Relaxed crystal structures

K3BAs2 (C2/c), relaxed in r2SCAN+rVV10:
{"group": "C2/c", "cell": {"a": 9.48, "b": 8.983, "c": 9.196, "beta": 111.88}, "sites": [["K", "4e", 0, 0.1477, 0.25], ["K", "8f", 0.2029, 0.4468, 0.982], ["B", "4e", 0, 0.7837, 0.25], ["As", "8f", 0.1322, 0.2213, 0.6422]]}

KCdAs (P63/mmc), relaxed in r2SCAN+rVV10:
{"group": "P6_3/mmc", "cell": {"a": 4.522, "c": 9.808}, "sites": [["K", "2a", 0, 0, 0], ["Cd", "2d", "1/3", "2/3", 0.75], ["As", "2c", "1/3", "2/3", 0.25]]}

KCaAs (P63/mmc), relaxed in r2SCAN+rVV10:
{"group": "P6_3/mmc", "cell": {"a": 5.283, "c": 6.586}, "sites": [["K", "2a", 0, 0, 0], ["Ca", "2d", "1/3", "2/3", 0.75], ["As", "2c", "1/3", "2/3", 0.25]]}

KCaAs (P-6m2), relaxed in r2SCAN+rVV10:
{"group": "P-6m2", "cell": {"a": 4.885, "c": 5.182}, "sites": [["K", "1a", 0, 0, 0], ["Ca", "1d", "1/3", "2/3", 0.5], ["As", "1f", "2/3", "1/3", 0.5]]}

KCdAs (P-6m2), relaxed in r2SCAN+rVV10:
{"group": "P-6m2", "cell": {"a": 4.501, "c": 5.074}, "sites": [["K", "1a", 0, 0, 0], ["Cd", "1d", "1/3", "2/3", 0.5], ["As", "1f", "2/3", "1/3", 0.5]]}
